Relaxed structures from a DFT study of an O vacancy near the interface of SiO2 on 4H-SiC(11-20)

They can include metastable forms and reference structures, such as a clean host or a free molecule. Learned potentials proposed many of the starting structures, and made any amorphous part.

A periodic cell (C80H4O56Si106, charge +2), relaxed in HSE06:
246
Lattice="10.6618 0 0 0 10.0772 0 0.455 0.5969 26.1351" pbc="T T T"
C 8.104 2.114 0.541
Si 2.799 0.155 0.633
C 2.828 2.077 0.597
C 6.416 9.52 0.62
Si 8.117 0.211 0.727
Si 4.573 5.189 0.736
C 4.551 7.077 0.673
Si 6.344 7.621 0.675
Si 1.026 2.636 0.78
Si 6.331 2.725 0.781
C 0.936 4.531 0.794
C 6.336 4.595 0.838
Si 9.924 5.352 0.8
C 10.05 7.221 0.753
C 1.079 9.514 0.762
Si 1.175 7.67 0.901
Si 9.021 2.728 2.143
Si 5.448 0.147 2.165
Si 0.126 0.171 2.229
Si 3.699 2.667 2.191
C 7.271 7.107 2.236
Si 9.046 7.771 2.241
C 3.674 9.616 2.207
C 9.015 9.657 2.241
C 5.461 2.034 2.27
C 0.119 2.054 2.272
C 3.684 4.55 2.255
C 9.027 4.619 2.283
Si 1.913 5.161 2.296
Si 7.251 5.224 2.32
Si 3.719 7.713 2.257
C 1.985 7.031 2.385
Si 2.799 0.166 3.75
C 8.133 2.087 3.729
C 6.356 9.615 3.734
Si 8.126 0.195 3.761
C 2.792 2.058 3.75
Si 1.012 2.679 3.796
Si 6.351 2.681 3.784
C 1.016 4.56 3.828
C 6.348 4.57 3.826
Si 4.578 5.199 3.785
Si 9.912 5.213 3.809
C 4.613 7.098 3.786
C 9.916 7.113 3.794
Si 1.035 7.719 3.826
Si 6.379 7.731 3.768
C 1.027 9.608 3.773
Si 0.131 0.167 5.304
Si 5.462 0.166 5.281
C 0.126 2.057 5.333
C 5.461 2.058 5.322
Si 3.684 2.682 5.29
Si 9.016 2.692 5.288
C 3.686 4.572 5.326
C 9.017 4.579 5.339
Si 1.914 5.203 5.336
Si 7.243 5.208 5.334
C 7.254 7.103 5.32
Si 3.698 7.723 5.306
Si 9.023 7.734 5.315
C 3.688 9.611 5.3
C 9.013 9.624 5.307
C 1.923 7.097 5.356
Si 2.796 0.166 6.83
Si 8.126 0.172 6.833
C 2.792 2.06 6.843
C 8.123 2.065 6.842
Si 6.348 2.685 6.845
Si 4.578 5.206 6.847
C 4.585 7.099 6.85
Si 6.357 7.727 6.838
C 6.35 9.615 6.838
Si 1.016 2.685 6.855
C 1.021 4.573 6.876
C 6.351 4.574 6.873
Si 9.911 5.21 6.853
C 9.914 7.105 6.861
Si 1.027 7.727 6.863
C 1.02 9.615 6.855
C 5.455 2.061 8.395
C 10.786 2.064 8.409
Si 3.679 2.684 8.368
Si 9.012 2.688 8.371
C 3.687 4.572 8.396
C 9.018 4.577 8.395
Si 1.914 5.208 8.39
Si 7.247 5.21 8.38
C 1.918 7.102 8.405
C 7.25 7.103 8.389
Si 3.692 7.725 8.366
Si 9.023 7.73 8.379
C 3.683 9.613 8.383
C 9.012 9.617 8.384
Si 5.458 10.243 8.367
Si 10.788 10.248 8.379
C 2.781 2.057 9.919
C 8.117 2.063 9.925
Si 1.008 2.69 9.936
Si 6.344 2.68 9.914
C 1.027 4.576 9.941
C 6.351 4.572 9.935
Si 4.577 5.207 9.911
Si 9.918 5.211 9.902
C 4.589 7.097 9.906
C 9.92 7.103 9.927
Si 1.029 7.731 9.92
Si 6.361 7.73 9.904
C 1.011 9.621 9.933
C 6.345 9.616 9.925
Si 2.787 10.239 9.906
Si 8.123 10.245 9.906
Si 3.67 2.683 11.419
Si 9.004 2.684 11.445
Si 7.268 5.222 11.413
Si 3.696 7.718 11.413
Si 5.44 10.241 11.446
C 5.438 2.06 11.472
C 10.772 2.079 11.511
C 3.694 4.564 11.472
C 9.028 4.577 11.451
Si 1.923 5.215 11.454
C 1.924 7.105 11.463
C 7.277 7.11 11.458
Si 9.052 7.74 11.45
C 3.675 9.605 11.458
C 9.007 9.622 11.455
Si 10.782 10.256 11.46
C 2.713 2.01 12.947
Si 9.962 5.237 12.929
C 4.644 7.058 12.902
C 8.086 2.039 12.992
Si 6.347 2.67 12.979
C 1.066 4.62 13.032
C 6.358 4.555 13.018
Si 4.591 5.205 12.982
C 9.946 7.111 13.014
Si 6.366 7.746 12.953
Si 1.071 7.753 13.002
C 0.995 9.621 13.008
C 6.305 9.638 13.009
Si 2.767 10.201 12.988
Si 8.089 10.216 12.976
Si 0.985 2.72 13.055
Si 3.63 2.655 14.312
Si 7.426 5.327 14.251
Si 8.978 2.696 14.444
Si 3.861 7.696 14.407
C 3.66 4.543 14.523
C 9.055 4.587 14.478
C 2.075 7.233 14.531
Si 9.032 7.692 14.549
C 3.729 9.549 14.504
C 8.97 9.542 14.471
Si 10.69 10.204 14.505
C 10.721 2.028 14.587
C 5.409 2.126 14.566
Si 1.934 5.368 14.55
C 7.234 7.104 14.552
Si 5.467 10.239 14.603
H 8.49 9.927 15.377
O 5.732 2.991 15.706
O 4.761 7.249 15.738
O 0.962 5.061 15.81
O 3.044 9.524 15.792
O 6.213 9.464 15.847
H 3.373 2.542 15.92
Si 10.023 5.314 15.931
O 9.694 6.911 15.865
O 0.548 9.465 15.861
O 8.482 2.326 15.971
O 0.363 2.435 15.962
Si 6.273 7.827 16.024
Si 1.783 8.429 15.979
Si 4.461 3.983 16.062
Si 9.72 2.784 16.95
O 9.604 4.408 17.203
O 6.931 7.439 17.441
O 1.673 7.619 17.35
O 4.413 4.663 17.462
O 9.738 2.059 18.343
Si 7.159 8.094 18.949
Si 1.716 7.81 18.965
O 8.593 8.848 18.974
Si 4.567 4.306 19.074
O 5.845 9.016 19.125
O 3.28 8.095 19.226
O 3.949 2.856 19.262
O 0.595 8.912 19.334
O 6.132 4.323 19.375
O 3.796 10.481 19.609
O 1.403 6.477 19.83
Si 9.342 2.114 19.917
O 3.758 5.382 19.904
Si 4.411 9.039 19.872
Si 9.812 9.196 20.014
O 7.795 2.484 20.106
O 7.189 7.052 20.159
Si 3.316 1.758 20.261
O 1.724 1.974 20.268
O 9.666 0.652 20.454
O 10.196 3.201 20.732
Si 6.908 3.697 20.668
Si 2.459 5.728 20.815
Si 1.013 2.975 21.326
O 1.777 4.396 21.381
O 7.749 4.871 21.354
O 9.716 8.402 21.4
O 4.598 8.654 21.42
Si 7.172 6.35 21.623
O 5.829 3.224 21.738
O 3.74 1.813 21.805
O 3.009 6.638 22.031
O 5.647 6.364 22.171
Si 4.407 7.381 22.406
Si 5.02 2.215 22.691
O 1.028 2.315 22.803
O 8.104 7.016 22.75
Si 8.99 8.362 22.841
O 5.911 0.931 23.013
O 7.998 9.589 23.146
O 4.405 7.9 23.923
Si 7.203 0.666 23.951
O 8.083 2.028 23.958
O 4.548 2.928 24.042
O 10.138 8.285 23.979
O 10.046 3.766 24.068
Si 0.863 3.136 24.188
O 2.229 4.021 24.364
O 7.597 4.557 24.463
Si 8.652 3.304 24.774
Si 3.645 3.67 25.14
Si 3.96 8.351 25.398
Si 10.304 8.979 25.422
O 6.486 10.47 25.405
Si 7.773 5.787 25.533
O 7.452 7.407 25.49
O 3.874 9.986 25.502
O 9.148 10.108 25.545
O 4.319 5.094 25.555
O 0.967 9.953 25.557
O 0.766 2.451 25.653
O 9.38 5.637 25.705
O 2.475 7.743 25.722
H 6.012 2.884 25.754
H 1.916 5.527 26.058

A periodic cell (C80H4O56Si106, charge +1, net moment 1 μB), relaxed in HSE06:
246
Lattice="10.6618 0 0 0 10.0772 0 0.455 0.5969 26.1351" pbc="T T T"
C 8.105 2.112 0.541
Si 2.801 0.151 0.633
C 2.826 2.075 0.594
C 6.414 9.517 0.619
Si 8.115 0.208 0.729
Si 4.574 5.186 0.737
C 4.551 7.074 0.668
Si 6.343 7.618 0.676
Si 1.023 2.632 0.773
Si 6.331 2.723 0.781
C 0.935 4.528 0.796
C 6.337 4.593 0.838
Si 9.924 5.349 0.804
C 10.05 7.219 0.754
C 1.081 9.512 0.765
Si 1.176 7.667 0.902
Si 9.019 2.725 2.146
Si 5.447 0.144 2.167
Si 0.124 0.167 2.233
Si 3.696 2.663 2.192
C 7.269 7.104 2.237
Si 9.045 7.768 2.244
C 3.673 9.612 2.206
C 9.012 9.654 2.243
C 5.46 2.031 2.267
C 0.118 2.051 2.267
C 3.684 4.547 2.254
C 9.026 4.616 2.285
Si 1.911 5.157 2.3
Si 7.25 5.221 2.324
Si 3.718 7.709 2.257
C 1.983 7.027 2.386
C 2.79 2.054 3.747
C 8.13 2.083 3.73
C 6.354 9.611 3.734
Si 2.797 0.162 3.753
Si 8.123 0.191 3.766
Si 1.009 2.674 3.797
Si 6.348 2.676 3.787
C 1.014 4.556 3.83
C 6.346 4.567 3.826
Si 4.575 5.195 3.789
Si 9.909 5.209 3.816
C 4.61 7.094 3.785
C 9.913 7.11 3.796
Si 1.033 7.715 3.831
Si 6.377 7.728 3.773
C 1.025 9.604 3.774
Si 0.128 0.162 5.311
Si 5.459 0.161 5.287
C 0.123 2.053 5.331
C 5.458 2.053 5.321
Si 3.68 2.677 5.294
Si 9.012 2.687 5.295
C 3.683 4.567 5.325
C 9.014 4.574 5.342
Si 1.909 5.197 5.344
Si 7.239 5.203 5.341
C 7.25 7.099 5.322
Si 3.695 7.718 5.311
Si 9.02 7.729 5.322
C 3.684 9.607 5.3
C 9.009 9.619 5.309
C 1.918 7.093 5.358
Si 2.792 0.161 6.837
Si 8.121 0.166 6.842
C 2.788 2.055 6.84
C 8.12 2.06 6.843
Si 6.353 7.722 6.847
C 6.346 9.609 6.839
Si 1.011 2.68 6.862
Si 6.343 2.68 6.852
C 1.016 4.568 6.879
C 6.346 4.569 6.874
Si 4.572 5.2 6.854
Si 9.905 5.204 6.865
C 4.579 7.094 6.851
C 9.909 7.1 6.864
Si 1.023 7.721 6.872
C 1.015 9.61 6.857
C 5.45 2.055 8.393
C 10.78 2.058 8.41
Si 3.673 2.678 8.374
Si 9.006 2.682 8.383
C 3.68 4.567 8.393
C 9.012 4.571 8.401
Si 1.906 5.201 8.403
Si 7.239 5.203 8.394
C 1.912 7.096 8.409
C 7.243 7.096 8.392
Si 3.686 7.719 8.375
Si 9.017 7.723 8.39
C 3.677 9.607 8.384
C 9.007 9.611 8.387
Si 5.453 10.238 8.376
Si 10.783 10.242 8.389
C 2.775 2.051 9.911
C 8.112 2.057 9.929
Si 1.003 2.682 9.947
Si 6.337 2.677 9.923
C 1.015 4.57 9.948
C 6.346 4.568 9.939
Si 4.57 5.199 9.917
Si 9.906 5.202 9.922
C 4.58 7.092 9.908
C 9.911 7.096 9.932
Si 1.021 7.724 9.932
Si 6.355 7.721 9.916
C 1.004 9.615 9.936
C 6.339 9.608 9.926
Si 2.781 10.236 9.915
Si 8.116 10.238 9.917
Si 3.654 2.672 11.433
Si 7.254 5.207 11.448
Si 3.687 7.712 11.425
C 5.428 2.051 11.462
C 10.769 2.074 11.518
Si 8.997 2.678 11.461
C 3.672 4.555 11.453
C 9.02 4.569 11.466
Si 1.906 5.206 11.474
C 1.914 7.098 11.469
C 7.269 7.098 11.461
Si 9.043 7.729 11.464
C 3.666 9.6 11.464
C 9 9.613 11.459
Si 5.432 10.236 11.452
Si 10.777 10.252 11.472
C 2.738 2.038 12.943
C 4.634 7.036 12.902
C 8.071 2.032 12.997
Si 6.321 2.662 12.982
C 6.338 4.545 13.002
Si 4.566 5.167 12.966
Si 9.926 5.224 12.974
C 9.937 7.103 13.02
Si 1.062 7.745 13.014
Si 6.361 7.729 12.962
C 0.992 9.618 13.013
C 6.296 9.625 13.006
Si 2.761 10.23 12.997
Si 8.079 10.21 12.985
Si 1.005 2.715 13.068
C 1.06 4.617 13.06
Si 3.856 7.692 14.402
Si 3.571 2.616 14.457
Si 8.96 2.703 14.452
C 8.993 4.59 14.502
Si 7.247 5.267 14.451
C 7.222 7.121 14.548
C 2.072 7.225 14.538
Si 9.009 7.677 14.547
C 3.725 9.544 14.505
C 8.967 9.533 14.475
Si 10.682 10.205 14.509
C 10.709 2.029 14.59
C 5.385 2.102 14.561
C 3.701 4.529 14.562
Si 1.96 5.352 14.593
Si 5.46 10.243 14.597
H 8.484 9.922 15.378
H 2.93 2.142 15.701
O 5.724 2.907 15.718
O 4.765 7.244 15.739
Si 5.057 4.43 15.843
O 0.941 5.063 15.821
O 3.062 9.492 15.804
Si 9.997 5.302 15.931
O 9.677 6.905 15.87
O 0.555 9.469 15.862
O 6.197 9.479 15.855
O 8.467 2.307 15.98
O 0.34 2.433 15.969
Si 6.283 7.845 16.006
Si 1.784 8.425 15.97
Si 9.703 2.782 16.949
O 9.589 4.403 17.22
O 4.694 4.758 17.355
O 6.949 7.464 17.432
O 1.682 7.628 17.352
O 9.725 2.053 18.346
Si 4.655 4.355 18.937
Si 7.189 8.115 18.929
Si 1.732 7.836 18.955
O 8.612 8.893 18.971
O 3.973 2.925 19.139
O 5.873 9.024 19.133
O 3.283 8.162 19.235
O 0.61 8.933 19.337
O 6.18 4.323 19.412
O 3.888 0.467 19.577
O 3.803 5.424 19.763
O 1.434 6.497 19.813
Si 9.377 2.132 19.923
Si 4.438 9.083 19.865
Si 9.832 9.226 20.012
O 7.246 7.074 20.143
Si 3.379 1.837 20.169
O 1.778 1.988 20.218
O 7.835 2.489 20.166
O 9.714 0.677 20.477
O 10.256 3.227 20.705
Si 6.956 3.719 20.7
Si 2.537 5.732 20.73
Si 1.079 2.993 21.28
O 1.871 4.396 21.315
O 7.815 4.904 21.351
O 9.727 8.425 21.396
O 4.612 8.697 21.42
Si 7.22 6.376 21.604
O 3.804 1.924 21.717
O 5.925 3.28 21.829
O 3.077 6.624 21.966
O 5.695 6.404 22.149
Si 4.44 7.401 22.378
Si 5.044 2.25 22.68
O 1.073 2.351 22.771
O 8.133 7.032 22.754
Si 9.005 8.383 22.835
O 5.897 0.938 23.01
O 7.998 9.599 23.145
Si 7.191 0.67 23.945
O 4.399 7.894 23.91
O 8.075 2.028 23.962
O 4.525 2.913 24.041
O 10.152 8.305 23.976
O 10.045 3.753 24.053
Si 0.874 3.146 24.166
O 2.227 4.045 24.366
O 7.601 4.557 24.464
Si 8.654 3.301 24.772
Si 3.64 3.672 25.138
Si 3.96 8.345 25.389
Si 10.307 8.982 25.426
O 6.482 10.464 25.402
Si 7.776 5.785 25.535
O 7.456 7.404 25.492
O 3.871 9.98 25.499
O 9.15 10.108 25.549
O 0.776 2.454 25.632
O 4.326 5.091 25.554
O 0.969 9.954 25.56
O 9.385 5.631 25.705
O 2.474 7.74 25.72
H 6.013 2.885 25.751
H 1.914 5.527 26.061

A periodic cell (C80H4O56Si106), relaxed in HSE06:
246
Lattice="10.6618 0 0 0 10.0772 0 0.455 0.5969 26.1351" pbc="T T T"
C 8.103 2.111 0.541
Si 2.799 0.148 0.633
C 2.823 2.073 0.595
C 6.412 9.515 0.62
Si 8.113 0.207 0.732
Si 4.572 5.184 0.738
C 4.548 7.072 0.666
Si 6.342 7.616 0.678
Si 1.02 2.63 0.772
Si 6.329 2.722 0.783
C 0.932 4.527 0.796
C 6.336 4.591 0.838
Si 9.921 5.348 0.806
C 10.049 7.218 0.754
C 1.079 9.51 0.765
Si 1.175 7.665 0.903
Si 9.017 2.723 2.15
Si 5.445 0.142 2.17
Si 0.123 0.165 2.236
Si 3.693 2.661 2.194
C 7.268 7.103 2.236
Si 9.043 7.766 2.247
C 3.671 9.611 2.205
C 9.01 9.653 2.243
C 0.115 2.049 2.265
C 5.457 2.03 2.266
C 3.682 4.546 2.253
C 9.024 4.615 2.285
Si 1.909 5.155 2.303
Si 7.247 5.219 2.326
Si 3.716 7.707 2.258
C 1.981 7.025 2.385
C 2.787 2.052 3.746
C 8.127 2.082 3.729
C 6.351 9.61 3.733
Si 2.795 0.16 3.756
Si 8.122 0.189 3.77
Si 1.006 2.673 3.8
Si 6.345 2.675 3.79
C 1.011 4.554 3.829
C 6.343 4.565 3.824
Si 4.573 5.193 3.792
Si 9.906 5.207 3.82
C 4.608 7.093 3.783
C 9.911 7.108 3.794
Si 1.031 7.713 3.834
Si 6.375 7.726 3.776
C 1.022 9.603 3.773
Si 0.126 0.161 5.316
Si 5.457 0.16 5.29
C 0.12 2.051 5.33
C 5.455 2.052 5.319
Si 3.677 2.676 5.298
Si 9.009 2.686 5.299
C 3.68 4.566 5.323
C 9.011 4.573 5.34
Si 1.907 5.196 5.348
Si 7.236 5.201 5.344
C 7.248 7.097 5.319
Si 3.693 7.717 5.315
Si 9.018 7.727 5.326
C 3.682 9.606 5.298
C 9.007 9.618 5.308
C 1.916 7.091 5.357
Si 2.789 0.16 6.842
Si 8.119 0.165 6.846
C 2.785 2.054 6.838
C 8.116 2.059 6.842
C 4.577 7.093 6.848
C 6.343 9.608 6.836
Si 1.008 2.678 6.868
Si 6.339 2.679 6.857
C 1.013 4.567 6.878
C 6.344 4.568 6.87
Si 4.57 5.198 6.858
Si 9.901 5.202 6.87
C 9.906 7.099 6.862
Si 1.02 7.72 6.877
Si 6.351 7.72 6.851
C 1.012 9.608 6.856
C 5.448 2.054 8.39
C 10.777 2.057 8.409
Si 3.67 2.677 8.38
Si 9.002 2.682 8.389
C 3.677 4.566 8.39
C 9.009 4.57 8.398
Si 1.903 5.199 8.41
Si 7.234 5.2 8.399
C 1.909 7.095 8.406
C 7.24 7.095 8.387
Si 3.684 7.717 8.381
Si 9.014 7.721 8.395
C 3.674 9.606 8.381
C 9.004 9.61 8.385
Si 5.45 10.237 8.38
Si 10.78 10.241 8.395
C 2.772 2.05 9.909
C 8.109 2.057 9.928
Si 6.332 2.68 9.93
C 1.011 4.569 9.946
C 6.345 4.569 9.93
Si 4.569 5.196 9.923
Si 9.901 5.2 9.931
C 4.578 7.091 9.905
C 9.909 7.095 9.928
Si 1.018 7.722 9.938
Si 6.354 7.719 9.922
C 1.001 9.613 9.935
C 6.335 9.607 9.921
Si 2.778 10.235 9.92
Si 8.112 10.238 9.921
Si 1 2.682 9.954
Si 3.651 2.672 11.441
C 3.667 4.555 11.447
Si 3.686 7.709 11.431
C 5.427 2.053 11.461
C 10.766 2.073 11.517
Si 8.993 2.681 11.468
C 9.017 4.569 11.463
Si 1.902 5.202 11.482
Si 7.241 5.199 11.464
C 1.911 7.096 11.467
C 7.267 7.097 11.453
Si 9.036 7.725 11.467
C 3.662 9.599 11.459
C 8.996 9.613 11.456
Si 5.429 10.239 11.454
Si 10.772 10.251 11.477
C 2.737 2.04 12.947
C 4.634 7.033 12.896
C 8.069 2.035 12.996
Si 6.313 2.676 12.999
C 6.345 4.558 12.982
Si 4.571 5.155 12.973
Si 9.906 5.218 12.992
C 9.932 7.101 13.015
Si 1.056 7.738 13.018
Si 6.366 7.724 12.966
C 0.988 9.615 13.012
C 6.291 9.62 12.994
Si 2.758 10.234 12.998
Si 8.07 10.214 12.986
Si 1.007 2.718 13.073
C 1.054 4.617 13.063
Si 3.853 7.684 14.397
Si 3.588 2.633 14.467
Si 8.951 2.718 14.453
C 8.969 4.596 14.507
C 7.218 7.134 14.539
C 2.069 7.215 14.535
Si 8.989 7.672 14.537
C 3.716 9.531 14.489
C 8.965 9.534 14.468
Si 10.674 10.206 14.508
C 10.702 2.03 14.591
C 5.38 2.073 14.55
C 3.736 4.529 14.574
Si 7.142 5.249 14.566
Si 1.987 5.334 14.601
Si 5.443 10.244 14.581
H 8.476 9.924 15.369
H 2.92 2.136 15.687
O 4.758 7.268 15.741
O 5.667 2.816 15.764
Si 5.226 4.435 15.815
O 0.939 5.06 15.816
O 3.049 9.495 15.79
O 6.186 9.494 15.848
Si 9.991 5.299 15.915
O 9.676 6.906 15.861
O 0.547 9.464 15.86
O 8.462 2.307 15.983
O 0.337 2.427 15.974
Si 6.282 7.857 15.982
Si 1.781 8.422 15.953
Si 9.697 2.791 16.941
O 9.596 4.409 17.224
O 4.753 4.75 17.331
O 1.687 7.635 17.347
O 6.948 7.49 17.423
O 9.713 2.062 18.345
Si 4.677 4.355 18.889
Si 1.744 7.836 18.942
Si 7.198 8.122 18.913
O 8.623 8.902 18.973
O 3.981 2.932 19.129
O 3.295 8.161 19.237
O 5.89 9.035 19.154
O 0.626 8.931 19.344
O 6.186 4.31 19.429
O 3.894 0.468 19.577
O 3.823 5.421 19.737
O 1.449 6.495 19.804
Si 9.384 2.137 19.919
Si 4.446 9.087 19.863
Si 9.846 9.233 20.006
O 7.264 7.076 20.13
Si 3.392 1.847 20.152
O 1.789 1.984 20.216
O 7.845 2.48 20.2
O 9.736 0.684 20.476
O 10.268 3.233 20.7
Si 6.963 3.719 20.711
Si 2.562 5.726 20.702
Si 1.092 2.997 21.268
O 1.893 4.394 21.301
O 7.826 4.908 21.353
O 9.737 8.438 21.396
O 4.609 8.706 21.424
Si 7.232 6.382 21.588
O 3.818 1.936 21.705
O 5.948 3.29 21.863
O 3.094 6.612 21.951
O 5.709 6.416 22.143
Si 4.446 7.402 22.369
Si 5.048 2.254 22.679
O 8.142 7.036 22.746
O 1.079 2.361 22.766
Si 9.01 8.388 22.829
O 5.893 0.936 23.014
O 7.999 9.6 23.147
Si 7.189 0.669 23.945
O 4.394 7.887 23.907
O 8.075 2.026 23.966
O 4.516 2.902 24.045
O 10.152 8.307 23.976
O 10.044 3.752 24.053
Si 0.875 3.149 24.161
O 2.225 4.051 24.369
O 7.602 4.555 24.466
Si 8.653 3.3 24.774
Si 3.637 3.67 25.14
Si 3.958 8.341 25.385
Si 10.305 8.981 25.427
O 6.481 10.462 25.402
Si 7.775 5.784 25.535
O 7.454 7.402 25.492
O 3.868 9.977 25.498
O 0.778 2.454 25.627
O 4.326 5.088 25.553
O 0.967 9.953 25.56
O 9.149 10.107 25.551
O 9.384 5.632 25.705
O 2.471 7.739 25.719
H 6.013 2.884 25.75
H 1.911 5.526 26.062
